Relaxed structures from a DFT study of one F atom on free-standing graphene with a six-atom hole (one ring) whose 6 rim atoms each carry one H

They can include metastable forms, forms that only their symmetry keeps from distorting, and reference structures, such as a clean host or a free molecule. Many lattices were held, and may come from another functional. Learned potentials proposed many of the starting structures, and made any amorphous part.

A sheet (66 C, 1 F and 6 H atoms), relaxed in r2SCAN+rVV10:
73
Lattice="14.7365 0 0 -7.3683 12.7622 0 0 0 14" pbc="T T F"
C 3.685 0.724 6.901
C 6.143 0.71 6.884
C 8.593 0.708 6.886
C 11.052 0.723 6.904
H 1.551 0.897 6.938
H 13.185 0.895 6.944
C 2.492 1.441 6.911
C 4.916 1.422 6.889
C 7.366 1.417 6.883
C 9.818 1.422 6.891
C 12.245 1.438 6.914
H -0.001 1.793 6.94
C 2.468 2.831 6.902
C 4.915 2.837 6.886
C 7.368 2.839 6.882
C 9.821 2.837 6.887
C 12.268 2.828 6.904
C 0 2.88 6.912
C 3.688 3.548 6.89
C 6.142 3.548 6.882
C 8.592 3.547 6.882
C 11.045 3.548 6.891
C -1.217 3.554 6.903
C 1.216 3.555 6.902
C -1.228 4.97 6.891
C 1.227 4.969 6.891
C 3.686 4.967 6.886
C 6.142 4.961 6.882
C 8.594 4.961 6.882
C 11.051 4.966 6.886
C -2.459 5.676 6.886
C -0.002 5.676 6.888
C 2.457 5.677 6.886
C 4.91 5.673 6.884
C 7.366 5.668 6.883
C 9.823 5.673 6.884
C -2.457 7.089 6.883
C 0 7.094 6.883
C 2.456 7.09 6.884
C 4.909 7.086 6.887
C 7.368 7.086 6.889
C 9.824 7.086 6.886
C -3.685 7.797 6.885
C -1.228 7.802 6.882
C 1.224 7.801 6.883
C 3.68 7.796 6.887
C 6.139 7.793 6.892
C 8.594 7.793 6.892
C -3.679 9.215 6.89
C -1.226 9.215 6.882
C 1.224 9.215 6.883
C 3.677 9.214 6.893
C 6.15 9.208 6.905
C 8.583 9.208 6.904
C -4.902 9.934 6.903
C -2.455 9.925 6.886
C -0.003 9.924 6.882
C 2.451 9.925 6.889
C 4.897 9.931 6.905
C 7.366 9.883 6.914
H 7.366 10.969 6.943
C -4.879 11.324 6.912
C -2.452 11.34 6.889
C 0 11.345 6.882
C 2.45 11.34 6.892
C 4.874 11.322 6.914
H -5.819 11.867 6.942
H 5.815 11.865 6.941
C -3.686 12.04 6.901
C 3.681 12.038 6.904
C -1.227 12.054 6.884
C 1.223 12.052 6.886
F -0.001 0 7.118

A sheet (66 C, 1 F and 6 H atoms, net moment 1 μB), relaxed in r2SCAN+rVV10:
73
Lattice="14.7365 0 0 -7.3683 12.7622 0 0 0 14" pbc="T T F"
H 13.02 0.99 5.991
C 0 7.097 6.544
C 2.457 7.089 6.545
C -1.227 7.802 6.547
C 1.225 7.8 6.539
C -1.226 9.216 6.545
C 1.221 9.213 6.544
C -0.003 9.922 6.546
C 3.687 0.722 6.574
C 6.146 0.707 6.581
C 8.592 0.701 6.608
H 1.569 0.909 6.559
C 2.504 1.445 6.572
C 4.919 1.421 6.581
C 7.37 1.412 6.6
C 9.829 1.407 6.644
C 2.47 2.831 6.581
C 4.916 2.835 6.584
C 7.372 2.834 6.608
C 9.826 2.835 6.645
C 0 2.888 6.637
C 3.692 3.546 6.578
C 6.15 3.543 6.594
C 8.606 3.539 6.623
C 11.064 3.546 6.644
C -1.227 3.563 6.623
C 1.214 3.551 6.588
C -1.228 4.981 6.581
C 1.227 4.97 6.56
C 3.688 4.965 6.569
C 6.146 4.959 6.59
C 8.599 4.96 6.609
C 11.057 4.97 6.608
C -2.458 5.68 6.582
C 0.001 5.678 6.558
C 2.458 5.674 6.553
C 4.914 5.67 6.575
C 7.375 5.664 6.595
C 9.83 5.672 6.601
C -2.458 7.096 6.562
C 4.911 7.085 6.57
C 7.371 7.086 6.585
C 9.828 7.085 6.582
C -3.682 7.797 6.566
C 3.683 7.795 6.554
C 6.142 7.791 6.58
C 8.597 7.791 6.583
C -3.68 9.216 6.559
C 3.677 9.214 6.561
C 6.151 9.207 6.583
C 8.586 9.207 6.576
C -4.9 9.93 6.57
C -2.456 9.925 6.553
C 2.45 9.922 6.559
C 4.9 9.935 6.59
C 7.368 9.87 6.575
H 7.364 10.948 6.564
C -4.866 11.317 6.577
C -2.453 11.34 6.559
C -0.006 11.342 6.561
C 2.44 11.334 6.582
C 4.867 11.317 6.64
H -5.799 11.856 6.598
C -3.682 12.04 6.568
C 1.22 12.049 6.582
C 3.669 12.042 6.625
C -1.225 12.051 6.565
C 11.026 0.694 6.662
C 12.325 1.392 6.738
H -0.014 1.814 6.724
C 12.28 2.865 6.661
H 5.789 11.866 6.726
F 12.946 1.033 8.009

A sheet (66 C, 1 F and 6 H atoms), relaxed in r2SCAN+rVV10:
73
Lattice="14.7365 0 0 -7.3683 12.7622 0 0 0 14" pbc="T T F"
C 6.143 0.71 6.849
C 8.593 0.709 6.849
C 7.366 1.417 6.845
C 7.368 2.838 6.843
C 6.142 3.548 6.844
C 8.592 3.547 6.844
C 3.686 4.967 6.85
C 6.141 4.962 6.844
C 8.594 4.961 6.843
C 11.051 4.965 6.849
C -2.459 5.676 6.849
C 2.456 5.676 6.85
C 4.91 5.673 6.846
C 7.366 5.668 6.844
C 9.823 5.673 6.845
C -2.458 7.089 6.845
C -0.001 7.094 6.844
C 2.456 7.09 6.845
C 4.909 7.086 6.849
C 9.824 7.086 6.849
C -3.685 7.797 6.849
C -1.228 7.801 6.843
C 1.224 7.801 6.843
C 3.68 7.796 6.849
C -1.226 9.215 6.844
C 1.224 9.215 6.844
C -0.003 9.924 6.843
C 0 11.345 6.845
C -1.227 12.054 6.849
C 1.223 12.052 6.848
C 3.685 0.724 6.875
C 11.053 0.722 6.874
H 1.551 0.897 6.927
H 13.186 0.895 6.929
C 2.491 1.44 6.889
C 4.916 1.422 6.857
C 9.818 1.422 6.856
C 12.245 1.438 6.889
H -0.001 1.792 6.928
C 2.468 2.831 6.875
C 4.915 2.837 6.852
C 9.821 2.837 6.851
C 12.268 2.828 6.875
C -0.001 2.879 6.89
C 3.688 3.548 6.857
C 11.045 3.548 6.856
C -1.217 3.554 6.875
C 1.216 3.554 6.876
C -1.228 4.969 6.857
C 1.226 4.969 6.857
C -0.002 5.676 6.852
C 7.368 7.086 6.851
C 6.139 7.793 6.856
C 8.594 7.793 6.856
C -3.68 9.215 6.856
C 3.678 9.214 6.856
C 6.15 9.208 6.873
C 8.583 9.208 6.874
C -4.903 9.934 6.874
C -2.455 9.925 6.851
C 2.451 9.925 6.851
C 4.897 9.931 6.873
C 7.366 9.883 6.887
H 7.366 10.97 6.924
C -4.879 11.325 6.889
C -2.452 11.341 6.856
C 2.45 11.34 6.856
C 4.874 11.322 6.887
H -5.82 11.868 6.928
H 5.815 11.866 6.924
C -3.687 12.04 6.875
C 3.681 12.038 6.874
F 14.735 -0.001 7.157
